Relaxed structures from a DFT study of Co(iPr-amd) adsorbed on Co/Si-terminated CoSi2(110)

They can include metastable forms and reference structures, such as a clean host or a free molecule. Learned potentials proposed many of the starting structures, and made any amorphous part.

A slab (C8Co41H17N2Si80), relaxed in rev-vdW-DF2 with the first 72 atoms held:
148
Lattice="13.1029 0 0 -4.3676 12.3535 0 0 0 25" pbc="T T F"
Co 0 0 6
Co 6.551 0 6
Si 2.184 0.772 6
Si 8.735 0.772 6
Si 0 2.316 6
Si 6.551 2.316 6
Co 2.184 3.088 6
Co 8.735 3.088 6
Si 4.368 3.861 6
Si 10.919 3.861 6
Si 2.184 5.405 6
Si 8.735 5.405 6
Co -2.184 6.177 6
Co 4.368 6.177 6
Si 0 6.949 6
Si 6.551 6.949 6
Si -2.184 8.493 6
Si 4.368 8.493 6
Co 0 9.265 6
Co 6.552 9.265 6
Si 2.184 10.037 6
Si 8.735 10.037 6
Si 0 11.581 6
Si 6.551 11.581 6
Co 3.276 0 7.891
Co 9.827 0 7.891
Si 5.46 0.772 7.891
Si 12.011 0.772 7.891
Si 3.276 2.316 7.891
Si 9.827 2.316 7.891
Co -1.092 3.088 7.891
Co 5.459 3.088 7.891
Si 1.092 3.861 7.891
Si 7.643 3.861 7.891
Si -1.092 5.405 7.891
Si 5.46 5.405 7.891
Co 1.092 6.177 7.891
Co 7.643 6.177 7.891
Si 3.276 6.949 7.891
Si 9.827 6.949 7.891
Si 1.092 8.493 7.891
Si 7.643 8.493 7.891
Co -3.276 9.265 7.891
Co 3.276 9.265 7.891
Si -1.092 10.037 7.891
Si 5.46 10.037 7.891
Si -3.276 11.581 7.891
Si 3.276 11.581 7.891
Co 0 0 9.783
Co 6.551 0 9.783
Si 2.184 0.772 9.783
Si 8.735 0.772 9.783
Si 0 2.316 9.783
Si 6.551 2.316 9.783
Co 2.184 3.088 9.783
Co 8.735 3.088 9.783
Si 4.368 3.861 9.783
Si 10.919 3.861 9.783
Si 2.184 5.405 9.783
Si 8.735 5.405 9.783
Co -2.184 6.177 9.783
Co 4.368 6.177 9.783
Si 0 6.949 9.783
Si 6.551 6.949 9.783
Si -2.184 8.493 9.783
Si 4.368 8.493 9.783
Co 0 9.265 9.783
Co 6.552 9.265 9.783
Si 2.184 10.037 9.783
Si 8.735 10.037 9.783
Si 0 11.581 9.783
Si 6.551 11.581 9.783
Co 5.474 3.084 11.647
Co 12.013 3.069 11.615
Co 1.091 6.176 11.618
Co 3.268 9.265 11.611
Si -1.035 10.014 11.649
Si -3.327 11.614 11.646
Co 5.452 12.347 11.618
Si 5.464 0.761 11.706
Si 12 0.765 11.69
Si 3.275 2.316 11.689
Si 9.817 2.319 11.705
Si 1.086 3.857 11.676
Si 7.669 3.853 11.706
Si -1.095 5.391 11.695
Si 5.455 5.42 11.694
Co 7.656 6.187 11.665
Si 3.287 6.942 11.704
Si 9.844 6.931 11.691
Si 1.096 8.485 11.695
Si 7.633 8.503 11.694
Co -3.238 9.3 11.721
Si 5.458 10.025 11.703
Si 3.265 11.584 11.705
Co -1.136 12.338 11.81
Si 6.576 2.317 13.525
Co 2.189 3.137 13.502
Si 4.374 3.905 13.488
Si 8.749 5.385 13.53
Si 6.54 6.946 13.528
Si -2.094 8.367 13.471
Co 0.008 9.252 13.543
Si 8.609 10.048 13.519
Si 0.112 11.53 13.542
Co 8.706 12.327 13.521
Co 6.585 0.012 13.586
Si 8.802 0.736 13.564
Si -0.021 2.318 13.555
Co 8.753 3.08 13.589
Si 10.999 3.777 13.576
Si 2.144 5.465 13.572
Co 10.929 6.114 13.573
Co 4.367 6.196 13.585
Si 0.056 6.893 13.575
Si 4.289 8.531 13.562
Co 6.509 9.241 13.586
Si 2.237 10.002 13.571
Si 6.494 11.604 13.568
Co -2.23 10.775 13.709
Si 2.122 0.808 13.848
H 2.615 2.797 15.391
N 2.491 0.777 15.648
H -2.839 8.885 15.619
N -2.246 10.845 15.693
H 4.841 1.96 16.148
H -0.448 8.902 16.208
C 2.678 2.108 16.281
C -2.03 11.971 16.347
C -2.505 9.566 16.42
H 0.565 2.31 16.763
C 4.08 2.361 16.832
H 4.242 3.447 16.922
C -1.237 8.918 16.979
H 8.574 10.165 16.952
C 1.542 2.574 17.194
H 1.586 3.671 17.277
H -1.454 7.873 17.252
C 9.405 9.587 17.384
H 9.054 8.553 17.519
H 4.244 1.923 17.828
H -0.829 9.422 17.866
C -1.97 12.028 17.852
H 3.093 0.448 18.183
H 1.607 2.163 18.21
H -1.644 11.079 18.278
H -2.962 12.265 18.261
H -3.468 9.988 18.379

A slab (C8Co41H17N2Si80), relaxed in rev-vdW-DF2 with the first 72 atoms held:
148
Lattice="13.1029 0 0 -4.3676 12.3535 0 0 0 25" pbc="T T F"
Co 0 0 6
Co 6.551 0 6
Si 2.184 0.772 6
Si 8.735 0.772 6
Si 0 2.316 6
Si 6.551 2.316 6
Co 2.184 3.088 6
Co 8.735 3.088 6
Si 4.368 3.861 6
Si 10.919 3.861 6
Si 2.184 5.405 6
Si 8.735 5.405 6
Co -2.184 6.177 6
Co 4.368 6.177 6
Si 0 6.949 6
Si 6.551 6.949 6
Si -2.184 8.493 6
Si 4.368 8.493 6
Co 0 9.265 6
Co 6.552 9.265 6
Si 2.184 10.037 6
Si 8.735 10.037 6
Si 0 11.581 6
Si 6.551 11.581 6
Co 3.276 0 7.891
Co 9.827 0 7.891
Si 5.46 0.772 7.891
Si 12.011 0.772 7.891
Si 3.276 2.316 7.891
Si 9.827 2.316 7.891
Co -1.092 3.088 7.891
Co 5.459 3.088 7.891
Si 1.092 3.861 7.891
Si 7.643 3.861 7.891
Si -1.092 5.405 7.891
Si 5.46 5.405 7.891
Co 1.092 6.177 7.891
Co 7.643 6.177 7.891
Si 3.276 6.949 7.891
Si 9.827 6.949 7.891
Si 1.092 8.493 7.891
Si 7.643 8.493 7.891
Co -3.276 9.265 7.891
Co 3.276 9.265 7.891
Si -1.092 10.037 7.891
Si 5.46 10.037 7.891
Si -3.276 11.581 7.891
Si 3.276 11.581 7.891
Co 0 0 9.783
Co 6.551 0 9.783
Si 2.184 0.772 9.783
Si 8.735 0.772 9.783
Si 0 2.316 9.783
Si 6.551 2.316 9.783
Co 2.184 3.088 9.783
Co 8.735 3.088 9.783
Si 4.368 3.861 9.783
Si 10.919 3.861 9.783
Si 2.184 5.405 9.783
Si 8.735 5.405 9.783
Co -2.184 6.177 9.783
Co 4.368 6.177 9.783
Si 0 6.949 9.783
Si 6.551 6.949 9.783
Si -2.184 8.493 9.783
Si 4.368 8.493 9.783
Co 0 9.265 9.783
Co 6.552 9.265 9.783
Si 2.184 10.037 9.783
Si 8.735 10.037 9.783
Si 0 11.581 9.783
Si 6.551 11.581 9.783
Co 9.828 0.001 11.618
Si 5.499 0.727 11.648
Si 3.228 2.354 11.646
Co -1.073 3.094 11.615
Co 1.096 6.185 11.619
Co -3.268 9.253 11.642
Co 3.274 9.271 11.611
Si 12.011 0.779 11.675
Si 9.839 2.324 11.695
Co 5.438 3.041 11.72
Si 1.096 3.873 11.692
Si 7.665 3.85 11.691
Si -1.098 5.414 11.705
Si 5.447 5.41 11.694
Co 7.638 6.162 11.666
Si 9.844 6.93 11.706
Si 3.287 6.954 11.704
Si 1.085 8.502 11.705
Si 7.628 8.494 11.695
Si -1.082 10.034 11.706
Si 5.47 10.029 11.704
Si -3.277 11.581 11.691
Si 3.286 11.58 11.694
Co 3.275 0.047 11.81
Si 6.7 2.275 13.472
Co 2.2 3.121 13.524
Si 4.32 3.973 13.527
Si 8.761 5.399 13.528
Si 6.549 6.962 13.527
Si -2.186 8.479 13.534
Si 8.705 10.011 13.496
Si 0.089 11.487 13.529
Co 2.198 12.348 13.54
Co 8.687 12.331 13.503
Si 8.804 0.739 13.575
Si -0.008 2.334 13.55
Co 8.798 3.101 13.573
Si 11.023 3.816 13.576
Si 2.145 5.449 13.568
Co -2.169 6.167 13.59
Co 4.377 6.224 13.586
Si 0.057 6.896 13.564
Si 4.309 8.554 13.561
Co -0.002 9.226 13.586
Co 6.535 9.262 13.585
Si 2.234 9.996 13.571
Si 6.478 11.598 13.572
Co 4.388 1.603 13.707
Si 2.13 0.815 13.842
H -3.954 12.026 15.388
N 2.295 0.429 15.63
H 6.012 2.704 15.645
N 4.334 1.527 15.689
H 6.737 0.419 16.258
C 3.38 0.873 16.326
H -2.481 10.212 16.309
C -3.292 12.229 16.276
C 5.46 2.166 16.434
H 0.189 1.839 16.571
H 4.313 3.959 16.849
C -3.13 10.855 16.923
C 6.481 1.183 17.012
H 8.985 10.372 16.988
C 0.288 0.886 17.112
H 12.378 0.49 17.285
H 7.407 1.729 17.253
C 5.014 3.292 17.374
H 5.897 3.885 17.654
C 3.497 0.48 17.776
H -0.54 11.783 17.817
H 6.146 0.665 17.919
H -2.719 10.904 17.94
H 0.734 1.091 18.095
H 2.541 0.549 18.299
H 4.225 1.081 18.315
H 4.534 2.953 18.302

A slab (C8Co41H17N2Si80), relaxed in rev-vdW-DF2 with the first 72 atoms held:
148
Lattice="13.1029 0 0 -4.3676 12.3535 0 0 0 25" pbc="T T F"
Co 0 0 6
Co 6.551 0 6
Si 2.184 0.772 6
Si 8.735 0.772 6
Si 0 2.316 6
Si 6.551 2.316 6
Co 2.184 3.088 6
Co 8.735 3.088 6
Si 4.368 3.861 6
Si 10.919 3.861 6
Si 2.184 5.405 6
Si 8.735 5.405 6
Co -2.184 6.177 6
Co 4.368 6.177 6
Si 0 6.949 6
Si 6.551 6.949 6
Si -2.184 8.493 6
Si 4.368 8.493 6
Co 0 9.265 6
Co 6.552 9.265 6
Si 2.184 10.037 6
Si 8.735 10.037 6
Si 0 11.581 6
Si 6.551 11.581 6
Co 3.276 0 7.891
Co 9.827 0 7.891
Si 5.46 0.772 7.891
Si 12.011 0.772 7.891
Si 3.276 2.316 7.891
Si 9.827 2.316 7.891
Co -1.092 3.088 7.891
Co 5.459 3.088 7.891
Si 1.092 3.861 7.891
Si 7.643 3.861 7.891
Si -1.092 5.405 7.891
Si 5.46 5.405 7.891
Co 1.092 6.177 7.891
Co 7.643 6.177 7.891
Si 3.276 6.949 7.891
Si 9.827 6.949 7.891
Si 1.092 8.493 7.891
Si 7.643 8.493 7.891
Co -3.276 9.265 7.891
Co 3.276 9.265 7.891
Si -1.092 10.037 7.891
Si 5.46 10.037 7.891
Si -3.276 11.581 7.891
Si 3.276 11.581 7.891
Co 0 0 9.783
Co 6.551 0 9.783
Si 2.184 0.772 9.783
Si 8.735 0.772 9.783
Si 0 2.316 9.783
Si 6.551 2.316 9.783
Co 2.184 3.088 9.783
Co 8.735 3.088 9.783
Si 4.368 3.861 9.783
Si 10.919 3.861 9.783
Si 2.184 5.405 9.783
Si 8.735 5.405 9.783
Co -2.184 6.177 9.783
Co 4.368 6.177 9.783
Si 0 6.949 9.783
Si 6.551 6.949 9.783
Si -2.184 8.493 9.783
Si 4.368 8.493 9.783
Co 0 9.265 9.783
Co 6.552 9.265 9.783
Si 2.184 10.037 9.783
Si 8.735 10.037 9.783
Si 0 11.581 9.783
Si 6.551 11.581 9.783
Co 9.837 0 11.608
Co -1.089 3.086 11.618
Co 1.093 6.195 11.614
Co 3.271 9.267 11.621
Si -1.049 9.998 11.642
Si 5.471 0.765 11.686
Si 12.01 0.777 11.701
Si 3.259 2.331 11.691
Si 9.819 2.319 11.7
Co 5.449 3.08 11.668
Si 7.646 3.842 11.691
Si 1.097 3.873 11.697
Si -1.079 5.405 11.67
Si 5.438 5.411 11.703
Co 7.639 6.184 11.663
Si 3.285 6.943 11.705
Si 9.839 6.956 11.696
Si 1.09 8.497 11.701
Si 7.637 8.507 11.703
Si 5.46 10.035 11.699
Si -3.332 11.609 11.65
Si 3.28 11.587 11.697
Co -1.128 12.321 11.713
Co -3.237 9.284 11.815
Si 2.097 0.897 13.483
Si 6.574 2.302 13.525
Si 4.353 3.88 13.53
Si 8.772 5.337 13.461
Co -2.162 6.128 13.506
Si 6.503 6.964 13.506
Co -0.019 9.266 13.537
Si 8.617 10.094 13.532
Si 0.138 11.553 13.48
Co 6.592 0.006 13.572
Co 13.096 0.007 13.554
Si 8.807 0.73 13.558
Si -0.054 2.365 13.578
Co 2.178 3.147 13.574
Co 8.743 3.065 13.578
Si 10.967 3.803 13.57
Si 2.102 5.484 13.576
Co 4.349 6.181 13.589
Si 0.03 6.937 13.576
Si 4.291 8.527 13.567
Co 6.506 9.263 13.578
Si 2.214 9.992 13.575
Si 6.492 11.622 13.574
Co -2.105 10.869 13.689
Si -2.213 8.457 13.862
H 8.992 7.062 15.258
H 3.161 0.311 15.573
N -2.896 8.65 15.59
N -2.049 10.798 15.665
H -2.025 6.147 16.184
C 9.404 7.54 16.166
C -2.501 9.739 16.31
C -1.487 11.978 16.39
H 7.69 8.841 16.52
H 0.491 11.068 16.512
H 0.917 0.524 16.632
C 10.246 6.454 16.84
H 7.443 7.136 16.939
H 9.621 5.565 17.017
C 8.173 7.96 16.972
C -0.163 11.712 17.119
C 1.848 0.403 17.209
H 4.724 0.318 17.263
H 2.246 1.409 17.413
H 10.673 6.767 17.804
C -2.624 9.703 17.812
H 8.384 8.168 18.028
H 9.505 10.11 18.12
H -0.275 11.252 18.111
H -2.544 8.682 18.189
H -2.761 12.29 18.172
H -1.847 10.302 18.287

A slab (C8Co41H17N2Si80), relaxed in rev-vdW-DF2 with the first 72 atoms held:
148
Lattice="13.1029 0 0 -4.3676 12.3535 0 0 0 25" pbc="T T F"
Co 0 0 6
Co 6.551 0 6
Si 2.184 0.772 6
Si 8.735 0.772 6
Si 0 2.316 6
Si 6.551 2.316 6
Co 2.184 3.088 6
Co 8.735 3.088 6
Si 4.368 3.861 6
Si 10.919 3.861 6
Si 2.184 5.405 6
Si 8.735 5.405 6
Co -2.184 6.177 6
Co 4.368 6.177 6
Si 0 6.949 6
Si 6.551 6.949 6
Si -2.184 8.493 6
Si 4.368 8.493 6
Co 0 9.265 6
Co 6.552 9.265 6
Si 2.184 10.037 6
Si 8.735 10.037 6
Si 0 11.581 6
Si 6.551 11.581 6
Co 3.276 0 7.891
Co 9.827 0 7.891
Si 5.46 0.772 7.891
Si 12.011 0.772 7.891
Si 3.276 2.316 7.891
Si 9.827 2.316 7.891
Co -1.092 3.088 7.891
Co 5.459 3.088 7.891
Si 1.092 3.861 7.891
Si 7.643 3.861 7.891
Si -1.092 5.405 7.891
Si 5.46 5.405 7.891
Co 1.092 6.177 7.891
Co 7.643 6.177 7.891
Si 3.276 6.949 7.891
Si 9.827 6.949 7.891
Si 1.092 8.493 7.891
Si 7.643 8.493 7.891
Co -3.276 9.265 7.891
Co 3.276 9.265 7.891
Si -1.092 10.037 7.891
Si 5.46 10.037 7.891
Si -3.276 11.581 7.891
Si 3.276 11.581 7.891
Co 0 0 9.783
Co 6.551 0 9.783
Si 2.184 0.772 9.783
Si 8.735 0.772 9.783
Si 0 2.316 9.783
Si 6.551 2.316 9.783
Co 2.184 3.088 9.783
Co 8.735 3.088 9.783
Si 4.368 3.861 9.783
Si 10.919 3.861 9.783
Si 2.184 5.405 9.783
Si 8.735 5.405 9.783
Co -2.184 6.177 9.783
Co 4.368 6.177 9.783
Si 0 6.949 9.783
Si 6.551 6.949 9.783
Si -2.184 8.493 9.783
Si 4.368 8.493 9.783
Co 0 9.265 9.783
Co 6.552 9.265 9.783
Si 2.184 10.037 9.783
Si 8.735 10.037 9.783
Si 0 11.581 9.783
Si 6.551 11.581 9.783
Co 3.268 0.004 11.616
Si 12.064 0.734 11.645
Co 5.487 3.092 11.611
Co 7.648 6.15 11.612
Co 9.82 9.271 11.616
Co 9.851 0.068 11.728
Si 5.459 0.765 11.689
Si 3.287 2.33 11.696
Si 9.737 2.382 11.705
Co 11.956 3.044 11.728
Si 1.092 3.844 11.688
Si -1.107 5.408 11.685
Si 5.449 5.412 11.707
Co 1.084 6.166 11.673
Si 3.29 6.938 11.703
Si 9.834 6.951 11.689
Si 1.079 8.502 11.699
Si 7.634 8.477 11.696
Co 3.284 9.276 11.674
Si -1.085 10.032 11.7
Si 5.475 10.042 11.689
Si -3.274 11.58 11.7
Si 3.267 11.594 11.684
Si 7.678 3.835 11.768
Co 13.098 0.001 13.548
Si 8.636 0.752 13.548
Si 0.11 2.298 13.514
Si 2.216 5.396 13.519
Si 8.69 5.464 13.548
Si -0.035 6.973 13.522
Si 4.387 8.464 13.519
Si 2.148 10.063 13.521
Si 6.602 11.483 13.515
Co 6.53 0.003 13.572
Si 2.236 0.74 13.567
Si 6.477 2.338 13.551
Co 2.22 3.1 13.569
Si 4.445 3.818 13.577
Si 10.906 3.959 13.556
Co 4.383 6.165 13.588
Co 10.91 6.196 13.571
Si 6.616 6.89 13.576
Si -2.238 8.529 13.552
Co 6.551 9.227 13.57
Co -0.014 9.274 13.576
Si 8.782 9.997 13.566
Si -0.053 11.62 13.553
Co 10.893 1.568 13.717
Co 8.761 3.072 13.759
H 12.44 0.44 15.553
H 7.185 4.132 15.598
N 10.767 1.619 15.688
N 8.857 2.967 15.708
C 11.853 0.874 16.392
C 9.79 2.251 16.358
H 0.097 2.576 16.421
C 7.788 3.731 16.425
H 8.992 5.542 16.515
H 6.288 11.426 16.611
H 6.552 1.956 16.696
C -0.242 1.78 17.103
C 6.802 2.88 17.239
C 8.303 4.975 17.161
C 7.038 11.994 17.184
H 7.91 11.338 17.332
H 0.64 1.184 17.386
H 5.87 3.451 17.364
H 7.449 5.63 17.392
C 9.692 2.09 17.86
H -0.627 2.262 18.011
H 9.055 1.222 18.088
H 8.822 4.762 18.106
H 7.162 2.61 18.24
H 6.619 12.22 18.172
H 10.664 1.924 18.323
H 9.246 2.966 18.329
